Relaxed structures: amorphous Y38Si32Al30 oxide

A learned potential made each cell by melting and quenching, and DFT then relaxed it at 0 K.

A cell of the glass, with its volume free (Al12O63Si12Y14), relaxed in r2SCAN+rVV10:
101
Lattice="10.8396 0 0 0 10.8396 0 0 0 10.8396" pbc="T T T"
Y 0.32 4.252 0.229
O 1.595 6.289 0.332
Al 6.483 7.402 0.349
O 7.239 0.692 0.453
O 9.296 3.119 0.579
Al 3.388 6.921 0.648
O 5.418 2.447 0.734
Si 5.65 0.807 0.789
O 10.706 0.269 0.901
Al 4.049 3.562 1.017
O 3.972 5.28 1.205
O 6.906 8.762 1.309
O 9.902 5.64 1.402
O 6.74 6.003 1.381
O 2.581 0.676 1.677
O 0.872 2.782 1.92
Al 8.308 5.741 2.061
O 3.826 7.808 2.132
O 5.266 0.176 2.239
O 9.466 9.365 2.166
Y 10.802 7.36 2.319
Si 10.751 10.344 2.339
Si 2.145 1.992 2.527
O 1.183 9.337 2.497
Y 9.611 2.425 2.607
O 3.408 3.027 2.603
Al 7.876 8.845 2.719
O 8.115 4.26 2.921
Y 5.004 6.05 3.008
Y 3.412 9.741 3.021
O 8.619 7.187 3.103
O 7.377 1.958 3.516
O 10.559 0.492 3.629
O 1.275 6.324 3.571
Al 6.212 0.6 3.702
O 5.555 3.968 3.817
Si 7.092 3.527 3.908
O 7.316 10.051 3.903
O 2.08 1.514 4.099
O 10.332 3.335 4.4
O 6.364 6.784 4.477
O 5.002 1.184 4.781
Y 3.886 2.893 4.89
Si 2.031 5.958 4.913
O 3.658 6.07 4.865
O 4.227 9.324 4.98
Al 0.764 0.738 5.193
O 1.838 4.337 5.279
O 7.703 3.972 5.385
Y 8.314 6.89 5.378
O 9.671 8.531 5.403
Si 0.415 3.584 5.652
O 1.809 10.314 5.894
Y 8.28 10.281 5.917
Y 5.069 7.557 6.004
O 1.407 6.762 6.179
O 0.91 2.189 6.305
O 10.286 0.139 6.39
Al 3.407 9.907 6.449
O 7.687 1.487 6.452
O 7.1 8.523 6.452
Si 7.38 3.008 6.655
O 5.754 3.347 6.841
O 10.455 4.443 6.793
Y 0.241 8.952 6.999
O 3.197 8.359 7.277
O 8.785 6.319 7.49
Al 2.353 6.897 7.665
O 4.336 10.76 7.666
Si 9.386 4.879 7.908
O 5.922 6.933 7.945
O 3.512 3.047 8.029
O 8.221 3.675 7.957
Y 10.788 1.317 8.21
Al 7.162 8.247 8.237
Si 5.096 3.125 8.32
O 3.371 5.777 8.418
O 9.029 8.713 8.363
O 0.905 7.285 8.637
O 5.818 1.727 8.837
O 6.608 9.888 8.841
Si 5.361 0.086 8.87
O 0.845 3.385 9.012
Al 4.961 6.003 9.047
O 2.106 1.218 9.09
O 0.276 10.173 9.098
Si 2.348 2.805 9.178
O 8.937 1.169 9.26
O 5.577 4.306 9.318
Al 9.306 7.126 9.276
O 9.807 5.33 9.42
O 7.643 7.393 9.866
Y 7.671 2.616 10.214
Si 1.08 7.543 10.229
Y 8.988 10.14 10.276
O 4.728 0.068 10.43
O 4.884 7.106 10.45
O 2.82 3.28 10.641
O 2.369 8.47 10.591
Y 1.859 10.62 10.612
O 10.38 7.896 10.664

A cell of the glass, with its volume free (Al12O63Si12Y14), relaxed in r2SCAN+rVV10:
101
Lattice="10.7506 0 0 0 10.7506 0 0 0 10.7506" pbc="T T T"
O 8.979 9.768 0.05
Al 6.984 9.234 0.43
Y 8.72 1.248 0.518
O 9.677 7.341 0.493
O 7.187 5.677 0.609
O 0.932 9.193 0.568
O 5.12 9.162 0.705
Si 1.051 1.737 0.776
Si 10.118 8.861 0.825
O 4.884 1.234 0.855
Si 7.58 4.179 1.048
O 2.284 6.017 0.997
O 2.367 0.853 1.084
Y 0.186 5.669 1.422
O 10.596 1.01 1.569
O 1.315 3.141 1.677
O 9.015 4.207 1.844
Y 3.855 2.914 1.85
O 6.357 3.553 1.927
O 7.229 8.507 2.011
O 7.311 0.849 2.166
Y 5.723 6.712 2.21
O 9.876 9.112 2.426
Y 5.403 10.288 2.678
Y 1.104 10.204 2.826
Al 6.624 2.176 3.05
O 4.272 4.994 3.112
Al 8.59 7.928 3.114
O 9.911 6.665 3.248
O 4.933 1.729 3.429
Si 1.097 3.241 3.368
O 0.881 4.822 3.421
O 1.973 8.105 3.498
O 7.393 6.484 3.674
O 4.79 8.169 3.681
O 3.332 10.247 3.658
O 2.518 2.604 3.852
Y 8.824 4.755 3.993
O 10.558 2.629 4.081
Si 3.327 8.688 4.218
O 7.471 2.962 4.31
O 8.089 8.861 4.571
O 0.575 0.195 4.745
Si 4.089 4.983 4.715
Y 0.876 6.581 4.757
O 6.651 0.483 4.901
Al 3.85 1.89 4.851
O 4.553 3.497 5.377
O 2.742 5.544 5.413
Si 7.733 10.156 5.448
Al 10.436 1.568 5.537
O 5.232 5.826 5.559
Al 7.655 1.964 5.741
O 3.076 8.475 5.83
O 8.88 0.538 5.856
O 9.982 5.361 5.912
O 0 8.252 5.871
Y 7.023 7.237 6.016
O 7.526 4.986 6.14
O 3.566 0.842 6.191
O 9.199 2.915 6.231
Al 5.87 4.22 6.506
Y 1.366 10.05 6.558
Si 8.981 4.436 6.79
O 7.225 9.459 6.821
O 0.66 1.459 7.003
O 6.715 2.68 7.068
Y 3.704 6.715 7.253
Si 10.334 7.818 7.362
O 8.846 7.227 7.646
O 0.789 6.748 7.782
O 5.769 7.144 7.807
Al 3.535 0.812 7.913
O 0.838 4.053 7.914
O 4.887 4.614 7.92
O 10.451 9.226 8.161
Al 1.197 2.397 8.366
O 8.54 4.365 8.36
O 3.039 2.42 8.497
O 2.204 10.594 8.49
Y 8.423 10.023 8.561
Si 0.958 5.406 8.737
Al 7.57 2.803 8.758
O 8.559 1.362 8.871
O 3.693 8.166 8.994
O 4.638 0.162 9.112
Al 4.336 3.463 9.059
O 2.565 5.633 9.139
O 5.778 2.429 9.422
Al 5.338 7.705 9.453
Y 8.487 6.311 9.675
O 7.054 8.151 9.805
O 10.662 5.437 9.946
O 0.647 2.105 10.028
Si 5.533 0.973 10.176
O 6.888 0.096 10.332
Y 2.914 9.677 10.312
O 7.892 3.223 10.535
Si 3.333 5.654 10.628
O 3.837 4.062 10.667
O 4.728 6.486 10.689

A cell of the glass, with its volume free (Al11O65Si13Y15), relaxed in r2SCAN+rVV10:
104
Lattice="11.0921 0 0 0 11.0921 0 0 0 11.0921" pbc="T T T"
O 4.169 5.759 0.039
O 1.571 4.886 0.162
Y 10.291 7.673 0.203
O 9.755 5.592 0.359
Y 1.461 2.634 0.808
O 6.969 5.557 0.937
O 10.869 0.164 1.04
Y 6.22 0.643 1.027
Al 8.462 4.625 1.04
Si 2.937 5.213 0.986
O 8.552 8.481 1.111
O 3.373 3.753 1.583
Y 6.773 7.589 1.775
O 5.663 9.515 1.765
Y 1.621 9.985 1.764
O 2.357 1.111 2.118
O 6.338 2.723 2.061
O 2.674 6.297 2.131
O 0.064 8.468 2.137
O 8.126 0.711 2.197
O 8.933 3.754 2.504
Y 9.356 10.017 2.503
O 4.838 0.586 2.818
Al 7.904 2.353 2.783
O 3.252 9.45 2.877
O 0.475 2.631 3.004
Si 4.696 10.067 2.959
Y 4.588 2.815 3.271
Si 1.594 1.577 3.47
O 7.831 8.997 3.605
Al 2.933 5.871 3.782
O 0.88 0.188 3.928
O 6.008 7.308 3.939
O 1.461 4.931 4.25
O 4.445 5.019 4.152
Y 0.395 7.216 4.226
O 2.664 2.255 4.538
Y 10.2 3.655 4.46
O 9.62 5.929 4.517
O 5.315 9.731 4.48
O 8.137 2.338 4.57
O 2.538 7.311 4.647
Si 6.613 8.708 4.595
O 0.046 9.192 4.902
Al 5.496 6.066 5.114
O 5.489 2.121 5.186
Si 0.985 10.414 5.346
Al 1.987 3.745 5.431
Si 7.025 1.827 5.69
O 2.54 10.219 5.748
O 7 0.21 5.829
O 7.121 5.733 5.767
Si 8.738 5.801 5.865
Y 4.459 0.27 6.135
O 0.576 2.96 6.051
O 7.085 8.614 6.124
O 0.253 0.26 6.48
O 9.163 4.365 6.489
O 4.854 6.857 6.535
O 3.06 4.427 6.599
O 0.6 6.892 6.583
Y 2.794 7.7 6.737
O 9.06 6.905 7.036
O 7.225 2.5 7.125
Al 7.216 10.093 7.129
Si 10.562 7.435 7.608
O 10.531 9.005 7.641
O 5.488 10.288 7.707
Al 10.304 10.668 7.707
Al 8.111 3.783 7.816
Y 6.659 6.981 7.847
Y 1.329 1.856 7.889
O 8.599 10.936 7.93
O 3.542 1.261 7.974
Si 3.021 4.638 8.21
O 2.397 9.165 8.293
O 1.592 3.914 8.627
O 2.883 6.254 8.597
O 7.151 4.956 8.733
O 7.381 8.933 8.682
O 9.414 3.153 8.851
O 11.085 0.513 9.04
O 4.294 4.075 8.974
O 10.699 6.849 9.128
Al 5.63 9.567 9.321
O 5.153 7.854 9.428
Si 3.798 1.171 9.613
Al 8.241 10.297 9.619
Y 11.014 4.777 9.754
Si 2.531 9.512 9.814
Al 3.73 7.003 9.969
O 3.887 10.548 9.977
O 2.346 1.635 10.161
O 9.804 9.622 10.201
Si 9.215 2.415 10.309
O 9.025 0.807 10.394
O 5.061 1.804 10.418
O 6.672 10.504 10.401
Y 5.822 4.106 10.472
Si 10.751 10.931 10.535
O 1.224 10.112 10.593
O 2.791 8.237 10.793
O 10.63 2.849 10.96
O 7.984 3.209 11.027

A cell of the glass, with its volume free (Al12O63Si12Y14), relaxed in r2SCAN+rVV10:
101
Lattice="10.7809 0 0 0 10.7809 0 0 0 10.7809" pbc="T T T"
O 2.441 1.812 0.147
O 1.526 7.389 0.207
Al 7.691 5.828 0.278
O 4.312 8.542 0.325
O 9.281 5.093 0.415
Y 2.692 5.601 0.46
Y 8.3 9.519 0.552
O 1.9 9.934 0.941
Y 8.213 2.88 1.029
O 0.74 4.814 0.953
O 8.095 7.321 1.132
O 9.251 0.795 1.4
Y 10.615 6.782 1.534
O 7.038 4.794 1.576
Si 4.981 8.388 1.812
Al 2.409 2.008 1.89
O 6.327 2.035 1.927
O 6.266 9.383 2.049
O 5.275 6.827 2.138
O 0.731 1.641 2.191
O 2.91 3.655 2.174
O 10.036 8.95 2.185
Y 5.213 3.831 2.287
Al 2.574 10.032 2.507
O 3.397 0.785 2.699
O 1.935 6.308 2.681
Si 10.003 1.395 2.762
O 3.833 8.862 2.888
Y 7.351 6.636 3.086
O 9.103 2.652 3.234
Y 5.638 0.511 3.331
Al 2.064 4.66 3.354
O 9.552 6.164 3.406
Si 10.609 9.504 3.589
O 1.458 9.367 3.706
O 10.122 0.249 3.889
O 4.977 2.549 4.141
O 0.576 4.283 4.108
O 3.574 5.038 4.22
O 6.299 4.928 4.284
Y 2.772 7.464 4.401
Si 10.425 5.491 4.638
O 7.212 8.113 4.764
O 10.075 8.711 4.876
O 7.058 0.778 5.034
Y 7.967 3.354 5.125
Si 4.903 5.177 5.126
O 0.691 6.592 5.279
O 4.75 6.751 5.439
O 2.615 2.542 5.493
O 4.754 9.47 5.455
Si 4.218 2.577 5.57
O 9.259 5.033 5.677
Al 8.574 8.606 5.701
Al 5.778 8.107 5.825
O 4.832 4.002 6.279
O 8.958 1.764 6.383
Si 7.771 0.664 6.466
O 4.722 1.355 6.459
O 2.367 8.062 6.545
Al 0.357 7.807 6.573
Al 4.124 10.524 6.676
O 2.382 0.172 6.828
O 8.284 9.932 6.844
Al 1.783 2.028 6.969
O 9.344 7.684 6.98
O 0.756 3.525 7.166
O 7.517 4.002 7.262
O 6.465 7.527 7.297
O 0.105 9.479 7.345
O 2.796 5.493 7.458
O 6.975 1.04 7.863
Y 8.321 6.009 7.856
Si 2.399 7.06 7.868
Si 1.258 10.434 7.921
Si 1.881 4.28 8.036
O 0.813 7.026 8.14
O 0.646 1.157 8.194
O 2.897 2.93 8.243
O 4.94 10.056 8.18
Y 9.31 2.758 8.331
Al 9.272 9.15 8.333
Y 5.986 3.761 8.788
Si 5.893 0.397 8.94
O 9.834 4.808 8.895
O 3.41 7.518 9.051
Y 5.851 8.105 9.245
O 8.21 8.128 9.34
O 1.933 9.895 9.253
O 5.009 1.665 9.423
O 1.451 4.61 9.556
O 6.72 5.819 9.592
O 9.687 10.253 9.681
O 7.607 2.903 9.788
Al 3.56 2.552 9.885
O 6.6 10.255 10.048
O 10.331 2.775 10.407
Si 10.638 4.418 10.357
O 4.303 4.038 10.514
Al 2.543 8.732 10.479
Y 0.488 0.656 10.694
